Relaxed structures from a DFT study of the etch step *NH2 + *NH → *N + NH3(g) (NH3 forming from NH2 and a neighbouring NH; once the site has reacted with 3 HCl) on bare GaN(10-10)

They can include metastable forms, forms that only their symmetry keeps from distorting, and reference structures, such as a clean host or a free molecule. Many lattices were held, and may come from another functional. Learned potentials proposed many of the starting structures, and made any amorphous part.

A slab (1 Cl, 48 Ga, 1 H and 48 N atoms), relaxed in r2SCAN+rVV10 with the first 48 atoms held:
98
Lattice="10.8451 0 0 -4.9375 9.0948 0 0 0 25" pbc="T T F"
N 8.517 0.959 6
N 0.464 2.475 6
N 3.256 3.991 6
N 6.048 5.507 6
N -2.005 7.022 6
N 0.787 8.538 6
Ga 1.319 0.9 6.248
Ga 4.111 2.416 6.248
Ga 6.903 3.932 6.249
Ga -1.15 5.448 6.248
Ga 1.642 6.963 6.248
Ga 4.434 8.479 6.248
Ga 6.825 0.746 6.797
Ga -1.228 2.262 6.797
Ga 1.564 3.777 6.797
Ga 4.356 5.293 6.797
Ga -3.697 6.809 6.797
Ga -0.904 8.325 6.797
N 3.105 0.939 6.881
N 5.897 2.455 6.882
N -2.155 3.97 6.882
N 0.637 5.486 6.881
N 3.429 7.002 6.881
N -4.624 8.518 6.881
N 7.118 0.207 8.729
N -0.935 1.723 8.729
N 1.857 3.238 8.729
N 4.649 4.754 8.729
N -3.404 6.27 8.729
N -0.612 7.786 8.729
Ga -0.011 0.02 8.779
Ga 2.781 1.536 8.779
Ga 5.574 3.052 8.779
Ga -2.48 4.567 8.779
Ga 0.313 6.083 8.779
Ga 3.105 7.599 8.779
N 1.699 0.199 9.649
Ga 8.215 1.515 9.622
N 4.491 1.715 9.649
Ga 0.163 3.03 9.622
N 7.283 3.232 9.65
Ga 2.955 4.546 9.622
N -0.77 4.747 9.649
Ga 5.747 6.062 9.622
N 2.023 6.262 9.649
Ga -2.306 7.577 9.622
N 4.815 7.778 9.649
Ga 0.486 9.093 9.622
Ga 1.393 0.77 11.5
N 8.531 0.965 11.485
Ga 4.187 2.28 11.51
N 0.466 2.475 11.477
Ga 6.982 3.782 11.512
N 3.245 3.985 11.485
Ga -1.068 5.296 11.51
N 6.044 5.501 11.481
Ga 1.727 6.819 11.512
N -2.002 7.02 11.481
Ga 4.511 8.34 11.51
N 0.797 8.54 11.481
Ga 7.13 6.833 12.339
Ga -0.911 8.353 12.339
Ga 6.822 0.783 12.356
N 3.084 0.954 12.417
Ga -1.225 2.305 12.392
N 5.878 2.477 12.411
Ga 1.529 3.802 12.39
N 8.673 3.996 12.395
Ga 4.331 5.318 12.357
N 0.626 5.517 12.394
N 3.423 7.031 12.412
N -4.623 8.548 12.418
N 7.443 6.229 14.237
N -0.58 7.762 14.237
Ga 10.784 0.002 14.293
N 7.141 0.182 14.254
Ga 2.824 1.567 14.291
N -0.906 1.725 14.254
N 1.84 3.215 14.252
Ga -2.435 4.509 14.329
N 4.657 4.721 14.255
Ga 0.336 6.015 14.327
Ga 5.596 3.018 14.351
Ga 3.119 7.561 14.352
Ga 5.36 0.146 14.886
Ga 8.161 1.66 14.9
Ga 2.862 4.672 14.901
Ga 5.657 6.196 14.887
Ga -2.325 7.609 14.872
N 1.723 0.155 15.121
N 7.284 3.23 15.141
N -0.783 4.772 15.134
N 2.021 6.261 15.142
N 4.483 1.711 15.156
Ga 0.106 3.14 15.214
N 4.822 7.783 15.156
H 1.562 0.454 16.089
Cl 0.553 2.321 17.222

A slab (1 Cl, 48 Ga, 1 H and 48 N atoms), relaxed in r2SCAN+rVV10 with the first 48 atoms held:
98
Lattice="10.8451 0 0 -4.9375 9.0948 0 0 0 25" pbc="T T F"
N 8.517 0.959 6
N 0.464 2.475 6
N 3.256 3.991 6
N 6.048 5.507 6
N -2.005 7.022 6
N 0.787 8.538 6
Ga 1.319 0.9 6.248
Ga 4.111 2.416 6.248
Ga 6.903 3.932 6.249
Ga -1.15 5.448 6.248
Ga 1.642 6.963 6.248
Ga 4.434 8.479 6.248
Ga 6.825 0.746 6.797
Ga -1.228 2.262 6.797
Ga 1.564 3.777 6.797
Ga 4.356 5.293 6.797
Ga -3.697 6.809 6.797
Ga -0.904 8.325 6.797
N 3.105 0.939 6.881
N 5.897 2.455 6.882
N -2.155 3.97 6.882
N 0.637 5.486 6.881
N 3.429 7.002 6.881
N -4.624 8.518 6.881
N 7.118 0.207 8.729
N -0.935 1.723 8.729
N 1.857 3.238 8.729
N 4.649 4.754 8.729
N -3.404 6.27 8.729
N -0.612 7.786 8.729
Ga -0.011 0.02 8.779
Ga 2.781 1.536 8.779
Ga 5.574 3.052 8.779
Ga -2.48 4.567 8.779
Ga 0.313 6.083 8.779
Ga 3.105 7.599 8.779
N 1.699 0.199 9.649
Ga 8.215 1.515 9.622
N 4.491 1.715 9.649
Ga 0.163 3.03 9.622
N 7.283 3.232 9.65
Ga 2.955 4.546 9.622
N -0.77 4.747 9.649
Ga 5.747 6.062 9.622
N 2.023 6.262 9.649
Ga -2.306 7.577 9.622
N 4.815 7.778 9.649
Ga 0.486 9.093 9.622
Ga 1.394 0.759 11.498
N 8.517 0.951 11.482
Ga 4.189 2.271 11.509
N 0.464 2.474 11.483
Ga 6.974 3.79 11.512
N 3.259 3.987 11.483
Ga -1.074 5.303 11.511
N 6.051 5.511 11.484
Ga 1.718 6.828 11.511
N -2.004 7.017 11.474
Ga 4.513 8.329 11.508
N 0.778 8.538 11.485
Ga 9.592 2.297 12.346
Ga 1.543 3.821 12.346
Ga 6.803 0.773 12.358
N 3.083 0.952 12.404
N 5.878 2.478 12.413
N 8.669 3.995 12.404
Ga 4.344 5.327 12.357
N 0.623 5.519 12.404
Ga -3.691 6.832 12.382
N 3.416 7.029 12.411
Ga -0.931 8.331 12.383
N -4.625 8.542 12.405
N 9.923 1.684 14.245
N 1.874 3.202 14.245
N -3.387 6.266 14.247
N -0.625 7.766 14.249
N 7.128 0.177 14.257
Ga 2.834 1.518 14.275
Ga 8.366 4.547 14.341
N 4.662 4.726 14.255
Ga 0.325 6.068 14.342
Ga 5.873 9.056 14.276
Ga 5.586 3.014 14.353
Ga 3.121 7.563 14.351
Ga 5.336 0.123 14.899
Ga 8.131 1.659 14.889
Ga 0.075 3.18 14.854
Ga 2.874 4.689 14.887
Ga 5.684 6.197 14.899
N 1.701 0.185 15.103
N 7.278 3.233 15.146
N -0.772 4.744 15.104
N 2.019 6.262 15.145
N 4.48 1.708 15.155
Ga -2.305 7.563 15.194
N 4.819 7.778 15.154
H 1.57 0.428 16.087
Cl -2.097 7.17 17.316

A slab (2 Cl, 48 Ga, 2 H and 48 N atoms), relaxed in r2SCAN+rVV10 with the first 48 atoms held:
100
Lattice="10.8451 0 0 -4.9375 9.0948 0 0 0 25" pbc="T T F"
N 8.517 0.959 6
N 0.464 2.475 6
N 3.256 3.991 6
N 6.048 5.507 6
N -2.005 7.022 6
N 0.787 8.538 6
Ga 1.319 0.9 6.248
Ga 4.111 2.416 6.248
Ga 6.903 3.932 6.249
Ga -1.15 5.448 6.248
Ga 1.642 6.963 6.248
Ga 4.434 8.479 6.248
Ga 6.825 0.746 6.797
Ga -1.228 2.262 6.797
Ga 1.564 3.777 6.797
Ga 4.356 5.293 6.797
Ga -3.697 6.809 6.797
Ga -0.904 8.325 6.797
N 3.105 0.939 6.881
N 5.897 2.455 6.882
N -2.155 3.97 6.882
N 0.637 5.486 6.881
N 3.429 7.002 6.881
N -4.624 8.518 6.881
N 7.118 0.207 8.729
N -0.935 1.723 8.729
N 1.857 3.238 8.729
N 4.649 4.754 8.729
N -3.404 6.27 8.729
N -0.612 7.786 8.729
Ga -0.011 0.02 8.779
Ga 2.781 1.536 8.779
Ga 5.574 3.052 8.779
Ga -2.48 4.567 8.779
Ga 0.313 6.083 8.779
Ga 3.105 7.599 8.779
N 1.699 0.199 9.649
Ga 8.215 1.515 9.622
N 4.491 1.715 9.649
Ga 0.163 3.03 9.622
N 7.283 3.232 9.65
Ga 2.955 4.546 9.622
N -0.77 4.747 9.649
Ga 5.747 6.062 9.622
N 2.023 6.262 9.649
Ga -2.306 7.577 9.622
N 4.815 7.778 9.649
Ga 0.486 9.093 9.622
Ga 1.396 0.761 11.501
N 8.522 0.951 11.486
Ga 4.188 2.269 11.515
N 0.469 2.468 11.469
Ga 6.95 3.793 11.486
N 3.263 3.985 11.486
Ga -1.077 5.318 11.486
N 6.057 5.531 11.497
Ga 1.735 6.849 11.486
N -2.008 7.028 11.485
Ga 4.52 8.334 11.514
N 0.765 8.545 11.497
N 8.672 3.974 12.319
N 0.646 5.503 12.319
Ga 6.807 0.777 12.366
N 3.069 0.965 12.438
Ga -1.227 2.288 12.363
N 5.879 2.482 12.411
Ga 1.545 3.791 12.362
Ga 4.344 5.329 12.366
Ga -3.683 6.856 12.422
N 3.417 7.035 12.413
Ga -0.949 8.339 12.419
N -4.624 8.565 12.44
Ga 8.298 4.434 14.162
Ga 0.468 6.067 14.163
Ga 10.777 0.039 14.298
N 7.118 0.179 14.267
Ga 2.799 1.593 14.295
N -0.922 1.797 14.259
N 1.794 3.269 14.256
N 4.679 4.742 14.268
N -3.373 6.222 14.265
N -0.581 7.735 14.262
Ga 5.582 3.016 14.353
Ga 3.131 7.575 14.355
Ga 5.315 0.126 14.909
Ga 8.144 1.643 14.902
Ga 2.892 4.677 14.901
Ga 5.704 6.226 14.913
N -0.871 4.939 14.986
N 4.465 1.72 15.143
N 7.275 3.217 15.145
N 2.044 6.262 15.147
N 4.827 7.805 15.146
Ga 0.04 3.266 15.195
N 1.564 0.452 15.271
Ga -1.802 6.662 15.344
H -2.938 8.743 15.716
H 1.264 1.007 16.085
Cl 0.36 2.694 17.286
Cl -2.151 7.312 17.37

A slab (3 Cl, 48 Ga, 3 H and 48 N atoms), relaxed in r2SCAN+rVV10 with the first 48 atoms held:
102
Lattice="10.8451 0 0 -4.9375 9.0948 0 0 0 25" pbc="T T F"
N 8.517 0.959 6
N 0.464 2.475 6
N 3.256 3.991 6
N 6.048 5.507 6
N -2.005 7.022 6
N 0.787 8.538 6
Ga 1.319 0.9 6.248
Ga 4.111 2.416 6.248
Ga 6.903 3.932 6.249
Ga -1.15 5.448 6.248
Ga 1.642 6.963 6.248
Ga 4.434 8.479 6.248
Ga 6.825 0.746 6.797
Ga -1.228 2.262 6.797
Ga 1.564 3.777 6.797
Ga 4.356 5.293 6.797
Ga -3.697 6.809 6.797
Ga -0.904 8.325 6.797
N 3.105 0.939 6.881
N 5.897 2.455 6.882
N -2.155 3.97 6.882
N 0.637 5.486 6.881
N 3.429 7.002 6.881
N -4.624 8.518 6.881
N 7.118 0.207 8.729
N -0.935 1.723 8.729
N 1.857 3.238 8.729
N 4.649 4.754 8.729
N -3.404 6.27 8.729
N -0.612 7.786 8.729
Ga -0.011 0.02 8.779
Ga 2.781 1.536 8.779
Ga 5.574 3.052 8.779
Ga -2.48 4.567 8.779
Ga 0.313 6.083 8.779
Ga 3.105 7.599 8.779
N 1.699 0.199 9.649
Ga 8.215 1.515 9.622
N 4.491 1.715 9.649
Ga 0.163 3.03 9.622
N 7.283 3.232 9.65
Ga 2.955 4.546 9.622
N -0.77 4.747 9.649
Ga 5.747 6.062 9.622
N 2.023 6.262 9.649
Ga -2.306 7.577 9.622
N 4.815 7.778 9.649
Ga 0.486 9.093 9.622
Ga 1.397 0.768 11.503
N 8.526 0.949 11.478
Ga 4.179 2.28 11.504
N 0.482 2.477 11.474
Ga 6.945 3.798 11.483
N 3.257 3.985 11.485
Ga -1.078 5.313 11.485
N 6.046 5.527 11.498
Ga 1.735 6.843 11.484
N -2.012 7.026 11.485
Ga 4.527 8.329 11.511
N 0.762 8.545 11.495
N 8.666 3.969 12.317
N 0.643 5.498 12.307
Ga 6.818 0.769 12.35
Ga -1.22 2.287 12.352
N 5.87 2.467 12.416
Ga 1.56 3.799 12.408
Ga 4.324 5.323 12.395
Ga -3.688 6.845 12.428
N 3.417 7.039 12.398
Ga -0.952 8.333 12.41
N -4.614 8.562 12.435
N 3.082 0.974 12.464
N -0.918 1.787 14.23
Ga 8.303 4.427 14.164
N 4.65 4.746 14.249
Ga 0.496 6.039 14.152
N -0.588 7.721 14.241
Ga 10.775 0.028 14.292
N 7.139 0.179 14.255
Ga 2.734 1.62 14.276
Ga 5.606 3.079 14.292
N 1.803 3.304 14.3
N -3.37 6.215 14.279
Ga 3.142 7.541 14.34
Ga 5.386 0.01 14.898
Ga 8.167 1.641 14.904
Ga 5.694 6.197 14.925
N -0.864 4.929 14.98
N 4.495 1.669 15.127
N 7.27 3.203 15.141
N 2.032 6.285 15.14
N 4.835 7.793 15.132
Ga 0.041 3.249 15.203
Ga 2.927 4.657 15.231
N 1.565 0.455 15.283
Ga -1.788 6.639 15.347
H -2.926 8.743 15.712
H 1.233 0.987 16.101
H 4.364 1.985 16.096
Cl 3.53 3.91 17.215
Cl 0.032 2.526 17.269
Cl -2.02 7.395 17.356

A slab (3 Cl, 48 Ga, 3 H and 48 N atoms), relaxed in r2SCAN+rVV10 with the first 48 atoms held:
102
Lattice="10.8451 0 0 -4.9375 9.0948 0 0 0 25" pbc="T T F"
N 8.517 0.959 6
N 0.464 2.475 6
N 3.256 3.991 6
N 6.048 5.507 6
N -2.005 7.022 6
N 0.787 8.538 6
Ga 1.319 0.9 6.248
Ga 4.111 2.416 6.248
Ga 6.903 3.932 6.249
Ga -1.15 5.448 6.248
Ga 1.642 6.963 6.248
Ga 4.434 8.479 6.248
Ga 6.825 0.746 6.797
Ga -1.228 2.262 6.797
Ga 1.564 3.777 6.797
Ga 4.356 5.293 6.797
Ga -3.697 6.809 6.797
Ga -0.904 8.325 6.797
N 3.105 0.939 6.881
N 5.897 2.455 6.882
N -2.155 3.97 6.882
N 0.637 5.486 6.881
N 3.429 7.002 6.881
N -4.624 8.518 6.881
N 7.118 0.207 8.729
N -0.935 1.723 8.729
N 1.857 3.238 8.729
N 4.649 4.754 8.729
N -3.404 6.27 8.729
N -0.612 7.786 8.729
Ga -0.011 0.02 8.779
Ga 2.781 1.536 8.779
Ga 5.574 3.052 8.779
Ga -2.48 4.567 8.779
Ga 0.313 6.083 8.779
Ga 3.105 7.599 8.779
N 1.699 0.199 9.649
Ga 8.215 1.515 9.622
N 4.491 1.715 9.649
Ga 0.163 3.03 9.622
N 7.283 3.232 9.65
Ga 2.955 4.546 9.622
N -0.77 4.747 9.649
Ga 5.747 6.062 9.622
N 2.023 6.262 9.649
Ga -2.306 7.577 9.622
N 4.815 7.778 9.649
Ga 0.486 9.093 9.622
Ga 1.397 0.759 11.5
N 8.515 0.955 11.484
Ga 4.181 2.274 11.503
N 0.467 2.466 11.473
Ga 6.951 3.791 11.484
N 3.258 3.989 11.487
Ga -1.087 5.324 11.486
N 6.055 5.526 11.492
Ga 1.731 6.853 11.486
N -2.004 7.041 11.492
Ga 4.518 8.341 11.512
N 0.757 8.544 11.495
N 8.669 3.971 12.322
N 0.635 5.512 12.32
Ga 6.8 0.757 12.385
N 3.082 0.967 12.445
Ga -1.233 2.282 12.372
N 5.867 2.473 12.409
Ga 1.533 3.802 12.356
Ga 4.341 5.338 12.361
Ga -3.684 6.854 12.418
N 3.419 7.039 12.405
N -4.623 8.568 12.44
Ga -0.931 8.335 12.465
N 7.101 0.189 14.238
N 1.793 3.266 14.249
Ga 8.298 4.428 14.17
Ga 0.445 6.088 14.165
N 7.465 6.21 14.245
Ga 10.771 0.041 14.298
Ga 2.758 1.581 14.251
N -0.931 1.798 14.276
Ga 5.617 3.041 14.287
N 4.679 4.739 14.268
Ga 3.13 7.598 14.348
N -0.593 7.767 14.307
Ga 8.128 1.618 14.931
Ga 2.882 4.691 14.874
Ga 5.709 6.228 14.923
N -0.876 4.94 14.991
N 4.469 1.71 15.114
N 2.043 6.267 15.105
N 4.828 7.804 15.14
N 7.267 3.209 15.15
Ga 0.037 3.27 15.199
Ga 0.485 9.079 15.214
N 1.567 0.454 15.274
Ga -1.825 6.666 15.35
H -2.953 8.735 15.721
H 1.26 1.012 16.084
H 4.353 1.963 16.098
Cl 0.459 2.729 17.282
Cl -2.445 7.184 17.348
Cl 0.954 8.87 17.314

A slab (3 Cl, 48 Ga, 3 H and 48 N atoms), relaxed in r2SCAN+rVV10 with the first 48 atoms held:
102
Lattice="10.8451 0 0 -4.9375 9.0948 0 0 0 25" pbc="T T F"
N 8.517 0.959 6
N 0.464 2.475 6
N 3.256 3.991 6
N 6.048 5.507 6
N -2.005 7.022 6
N 0.787 8.538 6
Ga 1.319 0.9 6.248
Ga 4.111 2.416 6.248
Ga 6.903 3.932 6.249
Ga -1.15 5.448 6.248
Ga 1.642 6.963 6.248
Ga 4.434 8.479 6.248
Ga 6.825 0.746 6.797
Ga -1.228 2.262 6.797
Ga 1.564 3.777 6.797
Ga 4.356 5.293 6.797
Ga -3.697 6.809 6.797
Ga -0.904 8.325 6.797
N 3.105 0.939 6.881
N 5.897 2.455 6.882
N -2.155 3.97 6.882
N 0.637 5.486 6.881
N 3.429 7.002 6.881
N -4.624 8.518 6.881
N 7.118 0.207 8.729
N -0.935 1.723 8.729
N 1.857 3.238 8.729
N 4.649 4.754 8.729
N -3.404 6.27 8.729
N -0.612 7.786 8.729
Ga -0.011 0.02 8.779
Ga 2.781 1.536 8.779
Ga 5.574 3.052 8.779
Ga -2.48 4.567 8.779
Ga 0.313 6.083 8.779
Ga 3.105 7.599 8.779
N 1.699 0.199 9.649
Ga 8.215 1.515 9.622
N 4.491 1.715 9.649
Ga 0.163 3.03 9.622
N 7.283 3.232 9.65
Ga 2.955 4.546 9.622
N -0.77 4.747 9.649
Ga 5.747 6.062 9.622
N 2.023 6.262 9.649
Ga -2.306 7.577 9.622
N 4.815 7.778 9.649
Ga 0.486 9.093 9.622
Ga 1.399 0.775 11.487
N 8.51 0.952 11.489
Ga 4.189 2.265 11.521
N 0.466 2.473 11.472
Ga 6.945 3.789 11.484
N 3.257 3.982 11.496
Ga -1.072 5.332 11.487
N 6.053 5.529 11.486
Ga 1.731 6.852 11.495
N -1.996 7.045 11.487
Ga 4.484 8.332 11.485
N 0.758 8.545 11.504
Ga -1.242 2.301 12.342
N 8.672 3.981 12.308
N 0.644 5.512 12.336
Ga 6.79 0.763 12.41
N 5.88 2.481 12.404
Ga 1.535 3.799 12.377
Ga 4.346 5.329 12.372
Ga -3.669 6.837 12.402
N 3.423 7.039 12.424
N -4.623 8.558 12.405
N 3.049 0.95 12.45
Ga -0.931 8.335 12.487
Ga 10.556 0.013 14.126
Ga 8.306 4.44 14.154
Ga 0.463 6.104 14.191
N -3.369 6.226 14.222
N 7.116 0.18 14.274
Ga 2.848 1.605 14.279
N -0.922 1.79 14.259
Ga 5.586 2.998 14.347
N 1.782 3.233 14.274
N 4.698 4.741 14.263
N -0.588 7.768 14.324
Ga 3.115 7.585 14.385
Ga 8.114 1.632 14.946
Ga 2.915 4.639 14.895
Ga 5.736 6.202 14.916
N -0.865 4.941 14.976
N 4.473 1.732 15.124
N 7.285 3.228 15.133
N 2.077 6.219 15.116
Ga 5.37 0.08 15.248
Ga 0.032 3.279 15.201
N 4.869 7.804 15.173
Ga -1.819 6.672 15.352
N 1.934 0.556 15.851
H -3.417 8.722 15.973
H 2.793 0.514 16.413
H 1.323 1.198 16.39
Cl 0.185 2.708 17.314
Cl -2.65 6.9 17.342
Cl 0.811 8.599 17.309

A slab (3 Cl, 48 Ga and 47 N atoms), relaxed in r2SCAN+rVV10 with the first 48 atoms held:
98
Lattice="10.8451 0 0 -4.9375 9.0948 0 0 0 25" pbc="T T F"
N 8.517 0.959 6
N 0.464 2.475 6
N 3.256 3.991 6
N 6.048 5.507 6
N -2.005 7.022 6
N 0.787 8.538 6
Ga 1.319 0.9 6.248
Ga 4.111 2.416 6.248
Ga 6.903 3.932 6.249
Ga -1.15 5.448 6.248
Ga 1.642 6.963 6.248
Ga 4.434 8.479 6.248
Ga 6.825 0.746 6.797
Ga -1.228 2.262 6.797
Ga 1.564 3.777 6.797
Ga 4.356 5.293 6.797
Ga -3.697 6.809 6.797
Ga -0.904 8.325 6.797
N 3.105 0.939 6.881
N 5.897 2.455 6.882
N -2.155 3.97 6.882
N 0.637 5.486 6.881
N 3.429 7.002 6.881
N -4.624 8.518 6.881
N 7.118 0.207 8.729
N -0.935 1.723 8.729
N 1.857 3.238 8.729
N 4.649 4.754 8.729
N -3.404 6.27 8.729
N -0.612 7.786 8.729
Ga -0.011 0.02 8.779
Ga 2.781 1.536 8.779
Ga 5.574 3.052 8.779
Ga -2.48 4.567 8.779
Ga 0.313 6.083 8.779
Ga 3.105 7.599 8.779
N 1.699 0.199 9.649
Ga 8.215 1.515 9.622
N 4.491 1.715 9.649
Ga 0.163 3.03 9.622
N 7.283 3.232 9.65
Ga 2.955 4.546 9.622
N -0.77 4.747 9.649
Ga 5.747 6.062 9.622
N 2.023 6.262 9.649
Ga -2.306 7.577 9.622
N 4.815 7.778 9.649
Ga 0.486 9.093 9.622
Ga 1.393 0.763 11.5
N 8.521 0.95 11.487
Ga 4.191 2.273 11.507
N 0.467 2.467 11.47
Ga 6.95 3.795 11.486
N 3.259 3.983 11.488
Ga -1.08 5.318 11.488
N 6.055 5.532 11.498
Ga 1.729 6.848 11.486
N -2.011 7.031 11.487
Ga 4.512 8.33 11.507
N 0.761 8.546 11.498
N 8.669 3.974 12.316
N 0.643 5.505 12.317
Ga 6.806 0.776 12.369
N 3.07 0.964 12.436
Ga -1.23 2.293 12.364
N 5.879 2.483 12.408
Ga 1.536 3.795 12.364
Ga 4.342 5.326 12.369
Ga -3.68 6.847 12.434
N 3.413 7.031 12.407
Ga -0.949 8.331 12.433
N -4.626 8.561 12.437
Ga 8.314 4.438 14.172
Ga 0.444 6.054 14.173
Ga 10.682 0.019 14.255
N 7.118 0.175 14.268
Ga 2.864 1.663 14.254
N -0.917 1.788 14.261
Ga 5.601 3.027 14.349
N 1.791 3.259 14.261
N 4.673 4.737 14.269
N 7.47 6.21 14.271
Ga 3.108 7.559 14.349
N -0.581 7.727 14.271
Ga 5.315 0.116 14.914
Ga 8.144 1.638 14.913
Ga 2.887 4.674 14.914
Ga 5.705 6.215 14.916
N -0.869 4.924 14.973
N 4.494 1.727 15.141
N 7.287 3.215 15.143
N 2.03 6.25 15.144
N 4.801 7.782 15.141
Ga 0.041 3.255 15.245
Ga -1.832 6.699 15.387
Cl 1.698 0.201 15.567
Cl 0.311 2.761 17.329
Cl -1.997 6.983 17.502

A slab (3 Cl, 48 Ga and 47 N atoms), relaxed in r2SCAN+rVV10 with the first 48 atoms held:
98
Lattice="10.8451 0 0 -4.9375 9.0948 0 0 0 25" pbc="T T F"
N 8.517 0.959 6
N 0.464 2.475 6
N 3.256 3.991 6
N 6.048 5.507 6
N -2.005 7.022 6
N 0.787 8.538 6
Ga 1.319 0.9 6.248
Ga 4.111 2.416 6.248
Ga 6.903 3.932 6.249
Ga -1.15 5.448 6.248
Ga 1.642 6.963 6.248
Ga 4.434 8.479 6.248
Ga 6.825 0.746 6.797
Ga -1.228 2.262 6.797
Ga 1.564 3.777 6.797
Ga 4.356 5.293 6.797
Ga -3.697 6.809 6.797
Ga -0.904 8.325 6.797
N 3.105 0.939 6.881
N 5.897 2.455 6.882
N -2.155 3.97 6.882
N 0.637 5.486 6.881
N 3.429 7.002 6.881
N -4.624 8.518 6.881
N 7.118 0.207 8.729
N -0.935 1.723 8.729
N 1.857 3.238 8.729
N 4.649 4.754 8.729
N -3.404 6.27 8.729
N -0.612 7.786 8.729
Ga -0.011 0.02 8.779
Ga 2.781 1.536 8.779
Ga 5.574 3.052 8.779
Ga -2.48 4.567 8.779
Ga 0.313 6.083 8.779
Ga 3.105 7.599 8.779
N 1.699 0.199 9.649
Ga 8.215 1.515 9.622
N 4.491 1.715 9.649
Ga 0.163 3.03 9.622
N 7.283 3.232 9.65
Ga 2.955 4.546 9.622
N -0.77 4.747 9.649
Ga 5.747 6.062 9.622
N 2.023 6.262 9.649
Ga -2.306 7.577 9.622
N 4.815 7.778 9.649
Ga 0.486 9.093 9.622
Ga 1.397 0.773 11.498
N 8.52 0.944 11.484
Ga 4.198 2.272 11.51
N 0.47 2.478 11.476
Ga 6.945 3.801 11.49
N 3.272 3.982 11.478
Ga -1.078 5.318 11.488
N 6.045 5.531 11.504
Ga 1.731 6.845 11.49
N -2.014 7.027 11.485
Ga 4.514 8.32 11.505
N 0.76 8.545 11.497
Ga -1.242 2.292 12.329
N 8.669 3.978 12.337
N 0.637 5.505 12.323
Ga 6.8 0.779 12.365
N 3.068 0.963 12.439
N 5.884 2.488 12.413
Ga 1.571 3.816 12.358
Ga 4.332 5.308 12.418
Ga -3.684 6.839 12.426
N 3.42 7.025 12.395
Ga -0.953 8.332 12.422
N -4.617 8.562 12.432
N 7.137 0.161 14.245
N 1.834 3.282 14.239
Ga 8.299 4.443 14.198
Ga 0.479 6.061 14.188
Ga 5.758 9.08 14.245
Ga 2.885 1.679 14.259
N -0.928 1.757 14.259
N 4.642 4.734 14.289
N -3.374 6.217 14.278
Ga 3.116 7.53 14.333
N -0.592 7.712 14.256
Ga 5.582 3.043 14.371
Ga 5.344 0.079 14.896
Ga 8.115 1.63 14.9
Ga 0.063 3.272 14.912
Ga 5.69 6.184 14.932
N -0.846 4.886 15.006
N 4.525 1.677 15.101
N 2.034 6.269 15.135
N 4.811 7.772 15.139
N 7.284 3.212 15.158
Ga 2.917 4.644 15.268
Ga -1.86 6.767 15.364
Cl 1.643 0.309 15.65
Cl 3.08 3.829 17.271
Cl -1.985 6.963 17.483

A slab (3 Cl, 48 Ga and 47 N atoms), relaxed in r2SCAN+rVV10 with the first 48 atoms held:
98
Lattice="10.8451 0 0 -4.9375 9.0948 0 0 0 25" pbc="T T F"
N 8.517 0.959 6
N 0.464 2.475 6
N 3.256 3.991 6
N 6.048 5.507 6
N -2.005 7.022 6
N 0.787 8.538 6
Ga 1.319 0.9 6.248
Ga 4.111 2.416 6.248
Ga 6.903 3.932 6.249
Ga -1.15 5.448 6.248
Ga 1.642 6.963 6.248
Ga 4.434 8.479 6.248
Ga 6.825 0.746 6.797
Ga -1.228 2.262 6.797
Ga 1.564 3.777 6.797
Ga 4.356 5.293 6.797
Ga -3.697 6.809 6.797
Ga -0.904 8.325 6.797
N 3.105 0.939 6.881
N 5.897 2.455 6.882
N -2.155 3.97 6.882
N 0.637 5.486 6.881
N 3.429 7.002 6.881
N -4.624 8.518 6.881
N 7.118 0.207 8.729
N -0.935 1.723 8.729
N 1.857 3.238 8.729
N 4.649 4.754 8.729
N -3.404 6.27 8.729
N -0.612 7.786 8.729
Ga -0.011 0.02 8.779
Ga 2.781 1.536 8.779
Ga 5.574 3.052 8.779
Ga -2.48 4.567 8.779
Ga 0.313 6.083 8.779
Ga 3.105 7.599 8.779
N 1.699 0.199 9.649
Ga 8.215 1.515 9.622
N 4.491 1.715 9.649
Ga 0.163 3.03 9.622
N 7.283 3.232 9.65
Ga 2.955 4.546 9.622
N -0.77 4.747 9.649
Ga 5.747 6.062 9.622
N 2.023 6.262 9.649
Ga -2.306 7.577 9.622
N 4.815 7.778 9.649
Ga 0.486 9.093 9.622
Ga 1.391 0.77 11.49
N 8.513 0.952 11.484
Ga 4.207 2.279 11.495
N 0.463 2.468 11.469
Ga 6.953 3.79 11.495
N 3.258 3.983 11.491
Ga -1.082 5.328 11.489
N 6.052 5.527 11.488
Ga 1.727 6.847 11.498
N -1.999 7.045 11.488
Ga 4.486 8.331 11.495
N 0.765 8.544 11.492
N 8.675 3.98 12.332
N 0.631 5.51 12.342
Ga 6.795 0.758 12.406
N 3.066 0.947 12.418
Ga -1.242 2.296 12.352
N 5.88 2.479 12.411
Ga 1.525 3.807 12.353
Ga 4.345 5.327 12.377
Ga -3.67 6.832 12.411
N 3.418 7.031 12.42
N -4.618 8.559 12.433
Ga -0.912 8.325 12.478
Ga 10.549 0.005 14.174
Ga 2.967 1.741 14.16
N 1.79 3.236 14.239
Ga 8.327 4.428 14.199
Ga 0.434 6.067 14.212
N 7.473 6.196 14.227
N 7.104 0.177 14.251
N -0.93 1.785 14.259
N 4.693 4.727 14.27
N -0.568 7.757 14.3
Ga 5.597 2.995 14.362
Ga 3.088 7.579 14.381
Ga 2.911 4.645 14.911
Ga 5.73 6.2 14.918
Ga 8.109 1.606 14.959
N -0.87 4.923 15.061
N 2.057 6.211 15.119
N 4.464 1.71 15.157
N 7.284 3.208 15.155
N 4.835 7.779 15.165
Ga 5.364 0.051 15.266
Ga 0.053 3.231 15.255
Ga -1.866 6.769 15.339
Cl -2.663 7.626 17.129
Cl 0.534 2.341 17.162
Cl 1.089 8.681 17.272
